Relaxed structures from a DFT study of atomic Cl adsorbed on Si-terminated MnP-type RhSi(011) (axes b < a < c) precovered with 3.8 (Cp) per nm²

They can include metastable forms and reference structures, such as a clean host or a free molecule. Learned potentials proposed many of the starting structures, and made any amorphous part.

A slab (C30ClH30Rh48Si48), relaxed in rev-vdW-DF2 with the first 48 atoms held:
157
Lattice="13.2151 0 0 -5.5688 11.9845 0 0 0 25" pbc="T T F"
Si 12.645 1.027 6
Si 5.431 1.414 6
Si 7.949 4.023 6
Si 0.735 4.41 6
Si 3.253 7.019 6
Si 9.255 7.406 6
Si -1.443 10.016 6
Si 4.559 10.403 6
Rh 10.353 0.718 6.726
Rh 1.421 2.201 6.726
Rh 5.657 3.714 6.726
Rh 9.94 5.197 6.726
Rh 0.961 6.71 6.726
Rh 5.244 8.194 6.726
Rh -3.735 9.707 6.726
Rh 0.548 11.19 6.726
Rh 3.475 0.243 6.992
Rh 7.711 1.756 6.992
Rh -1.221 3.239 6.992
Rh 3.015 4.752 6.992
Rh 7.298 6.235 6.992
Rh -1.681 7.748 6.992
Rh 2.602 9.231 6.992
Rh 6.838 10.744 6.992
Si 3.701 2.543 7.718
Si 9.702 2.93 7.718
Si -0.995 5.539 7.718
Si 5.006 5.926 7.718
Si 7.524 8.535 7.718
Si 0.31 8.922 7.718
Si 2.828 11.531 7.718
Si -4.386 11.918 7.718
Si 0.161 2.173 8.795
Si 6.162 2.559 8.795
Si 8.68 5.169 8.795
Si 1.466 5.556 8.795
Si 3.984 8.165 8.795
Si -3.23 8.552 8.795
Si -0.712 11.161 8.795
Si 5.289 11.548 8.795
Rh 6.848 0.35 9.521
Rh 11.084 1.863 9.521
Rh 2.152 3.346 9.521
Rh 6.388 4.859 9.521
Rh -2.544 6.343 9.521
Rh 1.692 7.856 9.521
Rh 5.975 9.339 9.521
Rh -3.004 10.852 9.521
Rh 4.237 1.391 9.709
Rh 8.435 2.941 9.729
Rh -0.456 4.392 9.718
Rh 3.74 5.932 9.707
Rh 8.063 7.387 9.722
Rh -0.96 8.931 9.697
Rh 3.364 10.382 9.743
Rh 7.563 11.928 9.717
Si -0.277 6.719 10.443
Si 9.098 0.741 10.478
Si 1.946 1.078 10.485
Si 4.42 3.717 10.467
Si 10.466 4.072 10.491
Si 5.775 7.058 10.483
Si 8.236 9.714 10.484
Si 1.08 10.067 10.472
Si 5.657 0.429 11.716
Si 11.653 0.846 11.725
Si 0.975 3.409 11.729
Si 6.95 3.824 11.745
Si 9.472 6.423 11.725
Si 2.27 6.801 11.682
Si 4.807 9.423 11.678
Si -2.463 9.828 11.717
Rh 3.323 0.183 12.203
Rh 7.711 1.587 12.249
Rh -1.37 3.19 12.219
Rh 3.019 4.586 12.178
Rh 7.135 6.173 12.241
Rh -1.683 7.595 12.15
Rh 6.857 10.598 12.214
Rh 2.477 9.122 12.27
Rh 0.703 1.132 12.443
Rh 4.991 2.608 12.416
Rh 0.302 5.613 12.394
Rh 4.532 7.135 12.429
Rh 8.814 8.613 12.442
Rh -0.182 10.124 12.387
Rh 4.13 11.609 12.398
Rh 9.224 4.144 12.452
Si 0.511 7.92 13.201
Si 6.532 8.335 13.224
Si 1.834 11.323 13.227
Si 9.905 1.947 13.3
Si 2.719 2.303 13.293
Si 5.19 4.944 13.29
Si -1.968 5.334 13.267
Si -4.164 10.927 13.322
C 2.455 9.045 14.478
H 3.471 8.69 14.69
H -1.833 7.045 14.935
H -1.801 9.597 14.867
H 11.988 0.395 15.046
C 1.327 8.158 14.981
C 2.14 10.452 14.969
H 0.158 2.94 15.102
H 2.679 3.78 15.147
C -2.033 5.975 15.118
C 10.287 1.899 15.206
C 2.426 2.705 15.181
C 5.288 4.62 15.208
Cl 6.058 8.806 15.219
C -3.664 10.862 15.197
H 10.871 2.828 15.335
H 5.021 3.553 15.26
H -3.161 11.84 15.309
H 7.538 4.41 15.398
H 8.945 6.142 15.405
H 1.624 7.166 15.356
C -2.718 9.737 15.435
H 3.002 10.987 15.393
C 11.056 0.671 15.536
C 1.016 2.525 15.628
C 6.635 4.901 15.752
H 0.034 5.28 15.804
C 9.881 5.723 15.768
H 3.31 5.584 15.853
C 0.536 9.015 15.888
C 0.965 10.3 15.855
C -1.04 5.289 15.981
C 4.39 5.52 15.98
C 9.105 1.839 16.104
H 8.319 2.588 16.14
H 4.307 1.898 16.224
C 3.222 1.992 16.221
C -4.713 10.665 16.227
H 0.498 11.132 16.386
H 7.642 11.313 16.358
H -0.314 8.654 16.467
C -3.172 8.991 16.485
C 4.83 11.973 16.519
C 6.534 5.869 16.709
C 1.009 1.827 16.798
C 9.196 0.719 16.877
C 10.086 4.939 16.867
C 5.143 6.247 16.851
H -2.697 8.105 16.906
C -1.71 4.664 16.995
C -4.404 9.57 16.975
H 5.141 11.024 16.957
C 2.373 1.499 17.165
H 7.358 6.312 17.267
H 0.123 1.556 17.372
H 9.32 4.568 17.547
H 4.77 7.007 17.536
H 8.479 0.405 17.636
H -1.259 4.049 17.773
H 8.222 9.175 17.804
H 2.66 0.924 18.045

A slab (C30ClH30Rh48Si48), relaxed in rev-vdW-DF2 with the first 48 atoms held:
157
Lattice="13.2151 0 0 -5.5688 11.9845 0 0 0 25" pbc="T T F"
Si 12.645 1.027 6
Si 5.431 1.414 6
Si 7.949 4.023 6
Si 0.735 4.41 6
Si 3.253 7.019 6
Si 9.255 7.406 6
Si -1.443 10.016 6
Si 4.559 10.403 6
Rh 10.353 0.718 6.726
Rh 1.421 2.201 6.726
Rh 5.657 3.714 6.726
Rh 9.94 5.197 6.726
Rh 0.961 6.71 6.726
Rh 5.244 8.194 6.726
Rh -3.735 9.707 6.726
Rh 0.548 11.19 6.726
Rh 3.475 0.243 6.992
Rh 7.711 1.756 6.992
Rh -1.221 3.239 6.992
Rh 3.015 4.752 6.992
Rh 7.298 6.235 6.992
Rh -1.681 7.748 6.992
Rh 2.602 9.231 6.992
Rh 6.838 10.744 6.992
Si 3.701 2.543 7.718
Si 9.702 2.93 7.718
Si -0.995 5.539 7.718
Si 5.006 5.926 7.718
Si 7.524 8.535 7.718
Si 0.31 8.922 7.718
Si 2.828 11.531 7.718
Si -4.386 11.918 7.718
Si 0.161 2.173 8.795
Si 6.162 2.559 8.795
Si 8.68 5.169 8.795
Si 1.466 5.556 8.795
Si 3.984 8.165 8.795
Si -3.23 8.552 8.795
Si -0.712 11.161 8.795
Si 5.289 11.548 8.795
Rh 6.848 0.35 9.521
Rh 11.084 1.863 9.521
Rh 2.152 3.346 9.521
Rh 6.388 4.859 9.521
Rh -2.544 6.343 9.521
Rh 1.692 7.856 9.521
Rh 5.975 9.339 9.521
Rh -3.004 10.852 9.521
Rh 8.439 2.936 9.717
Rh -0.464 4.385 9.71
Rh 3.744 5.929 9.727
Rh 8.061 7.387 9.714
Rh -0.954 8.935 9.714
Rh 7.563 11.921 9.713
Rh 4.244 1.419 9.753
Rh 3.379 10.401 9.761
Si 9.132 0.725 10.477
Si 1.952 1.068 10.48
Si 4.426 3.714 10.542
Si 10.463 4.074 10.476
Si -0.279 6.718 10.452
Si 5.766 7.07 10.484
Si 8.241 9.709 10.471
Si 1.067 10.058 10.497
Si 5.587 0.449 11.687
Si 11.629 0.79 11.666
Si 0.941 3.4 11.657
Si 6.917 3.795 11.668
Si 9.481 6.403 11.716
Si 2.248 6.794 11.722
Si 4.791 9.381 11.734
Si -2.441 9.829 11.731
Rh 7.708 1.544 12.188
Rh -1.409 3.155 12.207
Rh 3.016 4.576 12.244
Rh 7.133 6.156 12.198
Rh -1.679 7.582 12.168
Rh 2.425 9.133 12.25
Rh 6.855 10.54 12.205
Rh 3.285 0.191 12.259
Rh 0.655 1.113 12.399
Rh 9.184 4.124 12.418
Rh 0.279 5.568 12.38
Rh 8.831 8.587 12.407
Rh 4.512 7.128 12.452
Rh -0.179 10.129 12.487
Rh 4.138 11.552 12.478
Rh 4.994 2.599 12.595
Si 1.827 11.311 13.063
Si 9.902 1.97 13.222
Si 2.635 2.359 13.246
Si -1.978 5.296 13.246
Si 5.222 4.984 13.28
Si 0.49 7.884 13.269
Si 6.576 8.254 13.298
Si -4.185 10.943 13.3
H 7.114 2.805 14.364
H 5.963 11.613 14.516
C 6.125 3.076 14.735
C 4.944 11.939 14.73
Cl 1.456 2.529 15.044
H 8.65 5.777 14.984
H 3.833 10.037 15.007
C 10.171 1.35 15.113
C 5.74 4.468 15.112
C -2.303 5.587 15.147
H -1.49 10.9 15.058
C 3.861 11.117 15.083
H 0.156 6.471 15.225
H -2.075 6.663 15.243
C 0.552 7.494 15.193
C 6.49 8.518 15.236
H -3.784 9.572 15.189
C -3.759 10.678 15.19
H 5.261 1.107 15.262
C 5.213 2.194 15.326
H 6.559 9.621 15.254
H 6.528 5.17 15.414
H 10.948 2.005 15.522
C 9.492 5.294 15.473
H 2.729 6.973 15.472
H 4.257 8.314 15.591
C -2.402 11.139 15.604
C 1.91 7.635 15.744
H -1.308 8.703 15.732
C 2.858 11.929 15.724
C 8.877 1.242 15.779
H 8.643 7.988 15.83
C 5.256 8.061 15.921
C -0.243 8.534 15.878
C 4.6 4.287 16.019
C 7.58 7.891 16.035
C 4.309 2.955 16.142
C -1.534 4.744 16.102
H -0.447 4.683 16.149
H 1.911 11.559 16.113
H 8.332 2.081 16.198
C -4.654 11.229 16.246
H 7.482 11.092 16.291
C 9.45 4.41 16.512
H 4.049 5.104 16.477
C 1.92 8.688 16.619
H 3.494 2.536 16.723
C 0.59 9.252 16.691
C -2.507 11.834 16.768
C 10.805 4.066 16.897
H 8.546 4.046 16.999
C 5.59 7.299 16.998
C 7.034 7.183 17.061
H 2.78 9.053 17.182
C -3.902 11.896 17.162
H 3.887 0.285 17.332
H 0.295 10.1 17.309
H 11.072 3.373 17.695
H 4.897 6.847 17.707
H 7.591 6.619 17.809
H 1.288 0.414 18.052

A slab (C30H30Rh48Si48), relaxed in rev-vdW-DF2 with the first 48 atoms held:
156
Lattice="13.2151 0 0 -5.5688 11.9845 0 0 0 25" pbc="T T F"
Si 12.645 1.027 6
Si 5.431 1.414 6
Si 7.949 4.023 6
Si 0.735 4.41 6
Si 3.253 7.019 6
Si 9.255 7.406 6
Si -1.443 10.016 6
Si 4.559 10.403 6
Rh 10.353 0.718 6.726
Rh 1.421 2.201 6.726
Rh 5.657 3.714 6.726
Rh 9.94 5.197 6.726
Rh 0.961 6.71 6.726
Rh 5.244 8.194 6.726
Rh -3.735 9.707 6.726
Rh 0.548 11.19 6.726
Rh 3.475 0.243 6.992
Rh 7.711 1.756 6.992
Rh -1.221 3.239 6.992
Rh 3.015 4.752 6.992
Rh 7.298 6.235 6.992
Rh -1.681 7.748 6.992
Rh 2.602 9.231 6.992
Rh 6.838 10.744 6.992
Si 3.701 2.543 7.718
Si 9.702 2.93 7.718
Si -0.995 5.539 7.718
Si 5.006 5.926 7.718
Si 7.524 8.535 7.718
Si 0.31 8.922 7.718
Si 2.828 11.531 7.718
Si -4.386 11.918 7.718
Si 0.161 2.173 8.795
Si 6.162 2.559 8.795
Si 8.68 5.169 8.795
Si 1.466 5.556 8.795
Si 3.984 8.165 8.795
Si -3.23 8.552 8.795
Si -0.712 11.161 8.795
Si 5.289 11.548 8.795
Rh 6.848 0.35 9.521
Rh 11.084 1.863 9.521
Rh 2.152 3.346 9.521
Rh 6.388 4.859 9.521
Rh -2.544 6.343 9.521
Rh 1.692 7.856 9.521
Rh 5.975 9.339 9.521
Rh -3.004 10.852 9.521
Rh 4.237 1.4 9.726
Rh 8.438 2.931 9.717
Rh 3.741 5.918 9.717
Rh 3.357 10.376 9.721
Rh 7.566 11.928 9.706
Rh -0.455 4.418 9.754
Rh 8.079 7.421 9.755
Rh -0.951 8.907 9.776
Si 8.239 9.728 10.45
Si 9.11 0.715 10.467
Si 1.934 1.085 10.474
Si 4.434 3.709 10.474
Si 10.452 4.065 10.477
Si 5.767 7.066 10.465
Si 1.063 10.073 10.516
Si -0.269 6.713 10.556
Si 2.254 6.791 11.638
Si -2.45 9.778 11.631
Si 5.671 0.388 11.734
Si 11.631 0.785 11.71
Si 0.917 3.437 11.67
Si 6.971 3.78 11.697
Si 9.447 6.377 11.651
Si 4.756 9.369 11.689
Rh 6.814 10.546 12.143
Rh 3.307 0.148 12.207
Rh 7.723 1.56 12.199
Rh -1.384 3.126 12.207
Rh 3.026 4.536 12.21
Rh 7.116 6.14 12.191
Rh 2.427 9.15 12.23
Rh 5.012 2.582 12.44
Rh 4.504 7.083 12.414
Rh -1.733 7.584 12.44
Rh 4.105 11.551 12.405
Rh 0.688 1.141 12.468
Rh 9.222 4.095 12.485
Rh 8.796 8.509 12.454
Rh -0.205 10.1 12.508
Rh 0.327 5.597 12.567
Si 2.714 2.304 13.05
Si -1.984 5.246 13.053
Si -4.259 10.922 13.104
Si 5.268 4.896 13.244
Si 9.904 1.865 13.273
Si 0.622 7.928 13.282
Si 6.475 8.298 13.277
Si 1.835 11.302 13.329
H 2.447 5.692 14.365
C -2.376 8.392 14.573
C -3.777 8.739 14.579
C 1.453 5.952 14.734
H 3.745 8.633 14.652
H -2.051 7.415 14.93
C -1.625 9.599 14.869
C -3.872 10.198 14.908
H 7.633 6.092 14.95
H 8.722 8.018 14.978
H -0.549 9.659 15.041
H 6.072 9.899 14.988
H 0.563 3.97 15.121
C 5.701 4.893 15.145
C 5.958 8.811 15.149
C -2.499 10.64 15.098
H 5.368 0.975 15.175
C 10.246 1.687 15.209
C 0.52 5.051 15.247
C 1.066 7.331 15.165
C 1.68 11.687 15.247
H 7.972 0.535 15.294
C 7.145 5.194 15.321
H -2.218 11.665 15.326
C 4.545 8.392 15.355
H 11.426 3.599 15.478
H 5.04 5.71 15.492
H 1.844 8.03 15.492
H 4.454 11.418 15.49
C 10.652 0.313 15.589
H 9.277 2.024 15.619
C 11.399 2.522 15.602
H -4.661 10.553 15.581
C 5.915 0.191 15.695
C 5.514 3.615 15.866
H 4.555 3.109 15.971
C 7.727 4.186 16.038
C 11.919 0.351 16.095
C 12.389 1.719 16.096
C -0.392 5.778 16.097
C -0.051 7.106 16.087
C 2.024 10.638 16.247
H 8.776 4.138 16.329
H 2.955 10.077 16.263
H 0.154 2.044 16.448
C 6.715 3.213 16.384
C 6.643 8.329 16.374
C 4.446 7.704 16.532
H 6.907 11.48 16.476
H 7.684 8.514 16.628
H -1.203 5.336 16.674
H -0.534 7.896 16.659
C -0.01 11.518 16.831
H 3.541 7.253 16.941
H 6.885 2.308 16.965
C 5.744 7.678 17.169
C 1.025 10.556 17.168
H -0.925 11.668 17.404
H 1.007 9.893 18.033
H 5.962 7.211 18.129
